Relaxed structures from a DFT study of Si on As's site at the As core of the Frank partial of vacancy type in GaAs (F-43m)

They can include metastable forms and reference structures, such as a clean host or a free molecule. Learned potentials proposed many of the starting structures, and made any amorphous part.

The defect in the dipole's cell (As307Ga308Si, charge +1), relaxed in r2SCAN:
616
Lattice="21.3215 -21.2769 -1.8854 20.0624 21.2769 1.9412 0 0 16.0337" pbc="T T T"
Ga 26.288 -11.045 0.029
As 26.289 -8.586 0.034
Ga 28.536 -7.618 0.007
As 33.069 -7.455 0.033
Ga 7.867 -6.625 0.042
As 28.507 -5.209 0.022
Ga 24.007 -4.546 0.042
As 7.923 -4.168 0.031
Ga 30.553 -3.886 0.034
As 35.279 -3.736 0.05
Ga 10.286 -3.526 -0.023
Ga 3.353 -2.954 0.03
As 24.103 -2.11 0.04
Ga 29.541 -1.697 0.033
Ga 26.367 -1.221 0.022
As 3.497 -0.471 0.044
As 37.71 -0.356 0.05
As 19.107 -18.344 0.092
Ga 21.496 -17.584 0.094
As 21.585 -15.12 0.074
Ga 23.943 -14.343 0.061
Ga 16.95 -14.104 0.078
As 23.969 -11.879 0.052
As 17.001 -11.637 0.072
Ga 19.35 -10.953 0.067
Ga 12.436 -10.4 0.079
As 19.377 -8.502 0.065
As 12.443 -7.944 0.092
Ga 21.701 -7.759 0.054
Ga 14.816 -7.385 0.061
Ga 35.273 -6.262 0.051
As 21.705 -5.313 0.056
As 14.836 -4.951 0.059
Ga 17.188 -4.331 0.07
Ga 37.639 -2.852 0.055
As 17.241 -1.91 0.092
Ga 19.559 -1.175 0.07
Ga 12.608 -0.62 0.092
Ga 14.95 2.109 0.223
As 12.606 1.737 0.874
Ga 9.472 7.565 1.788
As 7.359 6.187 1.943
As 14.092 7.654 1.925
As 9.532 10.026 1.877
Ga 11.682 11.33 1.914
Ga 27.459 -14.291 2.037
As 27.473 -11.788 2.043
Ga 29.686 -10.627 2.016
As 29.759 -8.162 2.031
Ga 25.149 -7.772 2.04
Ga 31.89 -6.789 2.042
As 25.147 -5.319 2.043
Ga 27.405 -4.39 2.025
As 31.886 -4.272 2.039
As 4.505 -3.831 2.032
Ga 6.896 -3.154 2.025
Ga 34.057 -2.934 2.047
As 27.726 -1.958 2.029
Ga 22.997 -1.247 2.048
As 7.167 -0.643 2.009
As 34.068 -0.306 2.041
Ga 4.819 0.311 2.024
Ga 31.879 0.992 2.029
As 22.99 1.181 2.044
Ga 25.298 1.956 2.029
As 4.972 2.816 2.011
As 32.158 3.477 2.02
Ga 7.379 3.609 2.013
Ga 34.545 4.03 2.024
As 25.304 4.366 2.02
As 18.538 4.523 2.046
Ga 27.652 4.932 2.017
Ga 20.827 5.305 2.025
As 34.653 6.518 2.014
As 27.725 7.369 2.002
As 20.845 7.745 1.992
Ga 30.109 7.869 2.006
Ga 23.161 8.486 1.994
Ga 16.335 8.584 1.964
As 30.124 10.329 1.998
As 23.186 10.929 1.98
As 16.306 11.026 1.95
Ga 25.528 11.613 1.986
Ga 18.611 11.868 1.963
As 25.562 14.058 1.977
As 18.636 14.323 1.955
Ga 20.975 15.108 1.965
As 21.043 17.566 1.959
As 22.682 -18.409 2.103
Ga 17.941 -17.493 2.095
As 25.119 -15.15 2.069
As 18.064 -15.014 2.082
Ga 20.427 -14.282 2.079
As 20.48 -11.818 2.07
As 13.546 -11.335 2.073
Ga 22.817 -11.051 2.058
Ga 15.903 -10.718 2.076
As 22.839 -8.592 2.056
As 15.92 -8.266 2.076
As 8.96 -7.557 2.054
Ga 18.271 -7.626 2.071
Ga 11.316 -6.952 2.07
As 18.29 -5.188 2.075
As 11.315 -4.476 2.061
Ga 20.608 -4.457 2.062
Ga 13.725 -4.102 2.065
As 20.688 -2.019 2.064
As 13.696 -1.702 2.057
Ga 16.075 -1.08 2.085
Ga 38.953 0.453 2.052
As 16.256 1.315 2.099
Ga 18.522 2.091 2.064
Ga 13.989 5.259 2.131
As 11.568 4.743 2.535
As 12.748 1.508 3.393
As 10.85 6.88 3.666
Ga 12.895 8.277 3.908
As 12.891 10.712 3.925
As 15.147 14.249 3.944
As 17.501 17.598 3.949
As 19.968 20.876 3.95
Ga 26.275 -11.043 4.047
As 26.28 -8.582 4.048
As 12.447 -7.937 4.049
Ga 28.512 -7.585 4.027
As 33.074 -7.468 4.044
As 28.494 -5.185 4.038
Ga 24.011 -4.547 4.05
Ga 30.552 -3.882 4.041
As 35.279 -3.737 4.05
Ga 3.353 -2.957 4.027
Ga 29.54 -1.696 4.018
Ga 26.369 -1.226 4.044
As 3.498 -0.475 4.002
Ga 1.162 0.395 3.999
As 30.536 0.5 4.037
Ga 35.362 0.515 4.037
As 26.402 1.155 4.041
Ga 21.862 2.02 4.049
Ga 15.04 2.115 4.035
As 8.553 2.61 4.045
As 35.619 3.047 4.033
Ga 3.753 3.647 3.994
As 28.738 4.124 4.041
As 21.916 4.455 4.037
Ga 31.129 4.48 4.036
Ga 24.224 5.198 4.039
Ga 17.432 5.349 4.048
As 31.211 6.941 4.016
Ga 33.58 7.479 4.021
As 24.273 7.628 3.999
As 17.439 7.781 3.987
Ga 26.615 8.285 3.985
Ga 19.735 8.59 3.997
As 26.642 10.719 3.985
As 19.748 11.037 3.975
Ga 29.021 11.261 4
Ga 15.13 11.772 3.953
Ga 22.074 11.803 3.982
As 22.119 14.257 3.972
Ga 24.473 14.977 3.982
Ga 17.465 15.13 3.956
Ga 19.871 18.4 3.957
As 19.108 -18.345 4.103
Ga 21.497 -17.587 4.108
As 21.582 -15.123 4.087
Ga 23.939 -14.347 4.077
Ga 16.948 -14.109 4.084
As 23.961 -11.881 4.066
As 17.002 -11.643 4.077
Ga 19.35 -10.955 4.075
Ga 12.441 -10.39 4.063
As 19.379 -8.504 4.073
Ga 21.704 -7.76 4.062
Ga 14.814 -7.367 4.085
Ga 7.857 -6.625 4.058
Ga 35.275 -6.264 4.058
As 21.709 -5.314 4.063
As 14.832 -4.928 4.089
Ga 17.188 -4.327 4.081
As 7.899 -4.157 4.059
Ga 37.638 -2.851 4.063
As 24.104 -2.112 4.054
As 17.245 -1.907 4.07
Ga 19.56 -1.168 4.059
Ga 12.704 -0.783 4.127
As 37.709 -0.354 4.054
Ga 8.234 0.104 4.137
As 19.562 1.264 4.094
As 15.171 4.509 4.092
Ga 10.271 -3.644 4.172
Ga 11.025 3.095 4.256
As 10.349 -1.225 4.81
Ga 28.617 1.831 4.797
Ga 9.558 7.322 5.789
As 9.598 9.873 5.834
As 7.348 6.144 5.903
As 13.994 7.527 5.942
Ga 11.683 11.308 5.927
As 27.488 -11.807 6.038
Ga 29.714 -10.671 5.957
As 29.772 -8.19 6.004
Ga 31.888 -6.787 6.04
Ga 27.404 -4.381 6.045
As 31.886 -4.267 6.046
As 4.468 -3.847 6.041
As 27.745 -1.953 6.044
As 34.127 -0.336 6.049
Ga 4.664 0.335 6.031
Ga 31.937 0.872 6.039
Ga 25.225 1.916 6.035
As 4.953 2.818 6.001
As 32.156 3.414 6.029
Ga 7.378 3.594 6.018
Ga 34.531 4.021 6.035
As 25.343 4.346 6.026
Ga 27.675 5.067 6.022
Ga 20.809 5.295 6.042
As 34.651 6.51 6.027
As 27.711 7.465 6.01
As 20.857 7.737 5.998
Ga 30.111 7.888 6.014
Ga 16.249 8.517 5.982
Ga 23.168 8.487 6.001
As 30.131 10.342 6.007
As 23.188 10.927 5.988
As 16.282 10.98 5.963
Ga 25.532 11.594 5.995
Ga 18.59 11.846 5.975
As 25.561 14.044 5.989
As 18.626 14.307 5.964
Ga 20.968 15.099 5.972
As 21.041 17.56 5.963
As 22.693 -18.408 6.116
Ga 17.938 -17.492 6.103
As 25.138 -15.152 6.078
As 18.061 -15.012 6.092
Ga 20.422 -14.281 6.088
Ga 27.496 -14.316 6.05
As 20.477 -11.817 6.08
As 13.537 -11.315 6.08
Ga 22.812 -11.048 6.069
Ga 15.901 -10.731 6.08
As 22.838 -8.589 6.067
As 15.922 -8.285 6.077
Ga 25.146 -7.766 6.052
As 8.972 -7.567 6.06
Ga 18.27 -7.631 6.078
Ga 11.359 -7.087 6.08
As 25.147 -5.315 6.055
As 18.289 -5.195 6.08
As 11.408 -4.662 6.087
Ga 20.604 -4.462 6.068
Ga 13.743 -4.006 6.1
Ga 6.837 -3.165 6.063
Ga 34.072 -2.95 6.054
As 20.662 -2.028 6.07
As 13.853 -1.563 6.139
Ga 22.975 -1.258 6.056
Ga 16.203 -1.034 6.09
As 6.923 -0.637 6.085
Ga 38.96 0.451 6.061
As 22.946 1.169 6.051
As 16.058 1.37 6.139
Ga 18.388 2.109 6.082
As 18.509 4.536 6.072
Ga 13.896 5.076 6.079
As 12.107 3.435 6.39
As 10.381 -1.19 7.341
Ga 28.617 1.833 7.271
As 10.705 6.862 7.848
Ga 12.827 8.199 7.941
As 12.874 10.663 7.937
Ga 26.288 -11.044 8.046
Ga 28.535 -7.618 8.023
As 28.507 -5.208 8.039
As 7.914 -4.167 8.049
Ga 10.28 -3.617 7.991
Ga 3.353 -2.955 8.047
Ga 29.542 -1.697 8.049
Ga 26.368 -1.221 8.037
Ga 8.329 0.202 7.968
Ga 1.16 0.396 8.037
As 30.534 0.5 8.037
As 26.403 1.159 8.031
As 8.586 2.819 8.049
As 35.618 3.044 8.04
Ga 3.773 3.647 8.007
As 28.737 4.129 8.009
As 21.924 4.452 8.04
Ga 31.128 4.482 8.017
Ga 24.227 5.196 8.013
As 31.211 6.942 8.017
Ga 33.575 7.495 8.026
As 24.269 7.626 8.01
As 17.447 7.78 7.983
Ga 26.61 8.28 8.031
Ga 19.74 8.587 7.991
As 26.638 10.712 8.01
As 19.748 11.033 7.98
Ga 29.011 11.256 8.009
Ga 15.11 11.757 7.958
Ga 22.072 11.798 7.989
As 15.141 14.243 7.952
As 22.11 14.25 7.98
Ga 24.459 14.964 7.986
Ga 17.462 15.128 7.964
As 17.503 17.599 7.956
Ga 19.877 18.402 7.965
As 19.991 20.879 7.958
As 19.107 -18.344 8.109
Ga 21.496 -17.584 8.112
As 21.584 -15.12 8.091
Ga 23.942 -14.343 8.079
Ga 16.949 -14.104 8.095
As 23.969 -11.879 8.069
As 17.001 -11.638 8.088
Ga 19.349 -10.953 8.084
Ga 12.432 -10.399 8.096
As 26.289 -8.585 8.05
As 19.379 -8.502 8.082
As 12.444 -7.946 8.11
Ga 21.702 -7.758 8.071
As 33.069 -7.455 8.05
Ga 14.816 -7.388 8.076
Ga 7.865 -6.633 8.06
Ga 35.273 -6.262 8.069
As 21.707 -5.312 8.072
As 14.845 -4.958 8.077
Ga 24.008 -4.545 8.059
Ga 17.192 -4.329 8.086
Ga 30.553 -3.886 8.051
As 35.279 -3.736 8.067
Ga 37.638 -2.852 8.072
As 24.105 -2.11 8.057
As 17.244 -1.909 8.109
Ga 19.559 -1.173 8.086
Ga 12.701 -0.6 8.113
As 3.495 -0.471 8.061
As 37.709 -0.356 8.067
Ga 35.362 0.513 8.062
As 19.569 1.258 8.055
Ga 21.865 2.017 8.055
As 15.112 4.521 8.122
Ga 17.387 5.35 8.081
Ga 14.955 2.116 8.239
Ga 10.728 4.352 8.168
As 12.603 1.73 8.891
Ga 9.472 7.566 9.808
As 14.093 7.655 9.944
As 9.532 10.027 9.894
Ga 11.683 11.33 9.932
Ga 29.685 -10.627 10.033
As 29.758 -8.161 10.048
Ga 27.405 -4.39 10.042
As 4.504 -3.833 10.05
As 27.727 -1.958 10.046
As 7.169 -0.651 10.045
Ga 4.814 0.313 10.041
Ga 31.879 0.992 10.045
Ga 25.297 1.956 10.046
As 4.971 2.816 10.029
As 32.158 3.477 10.037
Ga 7.381 3.598 10.044
Ga 34.544 4.03 10.041
As 25.303 4.364 10.036
Ga 27.649 4.932 10.033
Ga 20.825 5.306 10.041
As 7.361 6.18 9.958
As 34.653 6.517 10.031
As 27.724 7.366 10.019
As 20.845 7.744 10.009
Ga 30.106 7.869 10.022
Ga 23.159 8.486 10.01
Ga 16.336 8.584 9.981
As 30.123 10.326 10.015
As 23.186 10.928 9.997
As 16.307 11.026 9.967
Ga 25.526 11.612 10.003
Ga 18.612 11.868 9.98
As 25.561 14.057 9.994
As 18.636 14.323 9.972
Ga 20.976 15.107 9.982
As 21.043 17.565 9.975
As 22.683 -18.409 10.121
Ga 17.941 -17.493 10.112
As 25.12 -15.151 10.086
As 18.064 -15.014 10.099
Ga 20.427 -14.282 10.097
Ga 27.461 -14.293 10.054
As 20.48 -11.818 10.087
As 27.473 -11.789 10.058
As 13.546 -11.336 10.089
Ga 22.816 -11.051 10.075
Ga 15.902 -10.718 10.091
As 22.84 -8.592 10.072
As 15.921 -8.267 10.092
Ga 25.149 -7.772 10.057
As 8.958 -7.56 10.072
Ga 18.271 -7.625 10.086
Ga 11.309 -6.953 10.084
Ga 31.889 -6.79 10.059
As 25.147 -5.32 10.06
As 18.293 -5.188 10.091
As 11.321 -4.474 10.097
Ga 20.609 -4.456 10.078
As 31.885 -4.272 10.057
Ga 13.731 -4.114 10.081
Ga 6.895 -3.161 10.053
Ga 34.056 -2.934 10.064
As 20.69 -2.019 10.08
As 13.704 -1.72 10.095
Ga 22.998 -1.247 10.064
Ga 16.078 -1.077 10.101
As 34.067 -0.306 10.057
Ga 38.952 0.453 10.069
As 22.99 1.18 10.061
As 16.257 1.316 10.115
Ga 18.522 2.093 10.08
As 18.538 4.523 10.062
Ga 13.992 5.26 10.149
As 11.571 4.74 10.561
As 12.745 1.489 11.406
As 10.849 6.88 11.684
Ga 12.895 8.275 11.926
As 12.891 10.71 11.943
Ga 28.511 -7.585 12.044
Ga 3.354 -2.958 12.047
Ga 29.538 -1.696 12.033
As 3.5 -0.476 12.02
Ga 1.164 0.394 12.014
Ga 15.034 2.11 12.049
As 35.619 3.046 12.049
Ga 3.755 3.646 12.017
As 31.211 6.94 12.032
Ga 33.579 7.48 12.037
As 24.271 7.627 12.015
As 17.438 7.78 12.005
Ga 26.612 8.283 12.001
Ga 19.734 8.589 12.014
As 26.641 10.716 12.001
As 19.748 11.036 11.992
Ga 29.017 11.259 12.015
Ga 15.13 11.771 11.969
Ga 22.074 11.802 11.998
As 15.147 14.249 11.961
As 22.119 14.256 11.989
Ga 24.472 14.975 12
Ga 17.465 15.13 11.973
As 17.501 17.598 11.965
Ga 19.871 18.4 11.974
As 19.967 20.876 11.967
As 19.109 -18.345 12.12
Ga 21.498 -17.588 12.125
As 21.583 -15.123 12.104
Ga 23.94 -14.347 12.094
Ga 16.948 -14.109 12.101
As 23.962 -11.881 12.082
As 17.001 -11.642 12.093
Ga 19.35 -10.955 12.091
Ga 26.275 -11.044 12.063
Ga 12.441 -10.389 12.077
As 26.28 -8.583 12.065
As 19.379 -8.504 12.089
As 12.445 -7.935 12.064
Ga 21.704 -7.76 12.078
As 33.073 -7.468 12.061
Ga 14.814 -7.368 12.1
Ga 7.859 -6.62 12.076
Ga 35.274 -6.264 12.074
As 21.709 -5.314 12.08
As 28.493 -5.186 12.055
As 14.834 -4.933 12.11
Ga 24.011 -4.548 12.066
Ga 17.187 -4.326 12.095
As 7.902 -4.153 12.083
Ga 30.552 -3.883 12.059
As 35.279 -3.737 12.066
Ga 37.638 -2.851 12.08
As 24.104 -2.113 12.071
As 17.245 -1.906 12.087
Ga 19.561 -1.168 12.074
Ga 26.368 -1.227 12.061
As 37.709 -0.355 12.071
As 30.536 0.499 12.054
Ga 35.362 0.515 12.054
As 26.401 1.154 12.059
As 19.562 1.263 12.11
Ga 21.861 2.019 12.065
As 8.555 2.598 12.068
As 28.737 4.122 12.057
As 15.17 4.505 12.11
As 21.915 4.454 12.053
Ga 31.128 4.48 12.053
Ga 24.223 5.197 12.055
Ga 17.431 5.346 12.065
Ga 10.271 -3.616 12.21
Ga 12.68 -0.801 12.154
Ga 8.267 0.081 12.173
Ga 11.025 3.078 12.272
Ga 28.617 1.83 12.813
As 10.35 -1.219 12.872
Ga 9.556 7.322 13.809
As 7.348 6.144 13.919
As 9.598 9.873 13.85
Ga 11.682 11.307 13.944
Ga 29.715 -10.671 13.975
As 29.771 -8.191 14.021
Ga 4.678 0.328 14.048
As 4.958 2.815 14.019
As 32.156 3.413 14.045
Ga 7.385 3.593 14.042
As 25.343 4.346 14.042
Ga 27.675 5.066 14.038
As 34.65 6.51 14.043
As 13.994 7.524 13.961
As 27.711 7.465 14.025
As 20.857 7.736 14.015
Ga 30.111 7.888 14.029
Ga 16.248 8.516 13.999
Ga 23.169 8.487 14.016
As 30.131 10.342 14.022
As 23.188 10.927 14.005
As 16.282 10.979 13.98
Ga 25.532 11.595 14.01
Ga 18.59 11.845 13.991
As 25.562 14.045 14.007
As 18.626 14.307 13.981
Ga 20.968 15.099 13.989
As 21.042 17.56 13.979
As 22.694 -18.409 14.132
Ga 17.939 -17.493 14.12
As 25.138 -15.153 14.094
As 18.061 -15.012 14.108
Ga 20.423 -14.282 14.105
Ga 27.496 -14.315 14.066
As 20.477 -11.817 14.097
As 27.488 -11.806 14.055
As 13.535 -11.314 14.095
Ga 22.813 -11.049 14.086
Ga 15.901 -10.73 14.097
As 22.838 -8.589 14.083
As 15.92 -8.284 14.095
Ga 25.146 -7.767 14.069
As 8.974 -7.563 14.077
Ga 18.269 -7.631 14.094
Ga 11.364 -7.077 14.095
Ga 31.887 -6.787 14.057
As 25.146 -5.316 14.073
As 18.285 -5.195 14.097
As 11.398 -4.658 14.122
Ga 20.603 -4.463 14.084
Ga 27.403 -4.382 14.062
As 31.886 -4.267 14.063
Ga 13.733 -3.998 14.11
As 4.471 -3.846 14.059
Ga 6.839 -3.151 14.087
Ga 34.072 -2.95 14.071
As 20.66 -2.028 14.087
As 27.744 -1.954 14.061
Ga 22.975 -1.259 14.072
Ga 16.197 -1.043 14.106
As 6.931 -0.632 14.118
As 34.128 -0.336 14.066
Ga 38.961 0.45 14.077
Ga 31.937 0.871 14.056
As 22.945 1.169 14.067
Ga 25.225 1.915 14.052
Ga 18.382 2.104 14.097
Ga 34.531 4.02 14.052
As 18.508 4.533 14.088
Ga 13.898 5.073 14.098
Ga 20.81 5.293 14.058
As 13.849 -1.556 14.168
As 16.05 1.365 14.155
As 12.105 3.437 14.407
Ga 28.618 1.832 15.287
Si 10.39 -1.184 15.352
As 10.704 6.852 15.864
Ga 8.437 0.155 15.984
As 26.402 1.16 16.048
Ga 3.775 3.645 16.022
As 28.737 4.13 16.026
Ga 31.13 4.481 16.033
Ga 24.229 5.196 16.029
As 31.211 6.943 16.033
Ga 33.576 7.494 16.041
As 24.27 7.627 16.027
As 17.447 7.779 16
Ga 12.822 8.196 15.957
Ga 26.613 8.281 16.046
Ga 19.741 8.586 16.008
As 12.873 10.661 15.954
As 26.639 10.715 16.027
As 19.748 11.032 15.997
Ga 29.015 11.259 16.024
Ga 15.108 11.756 15.975
Ga 22.072 11.798 16.005
As 15.14 14.243 15.969
As 22.11 14.25 15.997
Ga 24.459 14.966 16.003
Ga 17.461 15.128 15.98
As 17.503 17.599 15.972
Ga 19.877 18.402 15.982
As 19.993 20.879 15.975
Ga 1.164 0.395 16.053
As 30.535 0.5 16.055
Ga 35.363 0.513 16.079
As 19.566 1.257 16.071
Ga 21.864 2.016 16.071
As 8.585 2.816 16.069
As 35.619 3.044 16.056
As 15.114 4.518 16.141
As 21.923 4.452 16.057
Ga 17.389 5.349 16.097
Ga 10.705 4.335 16.18
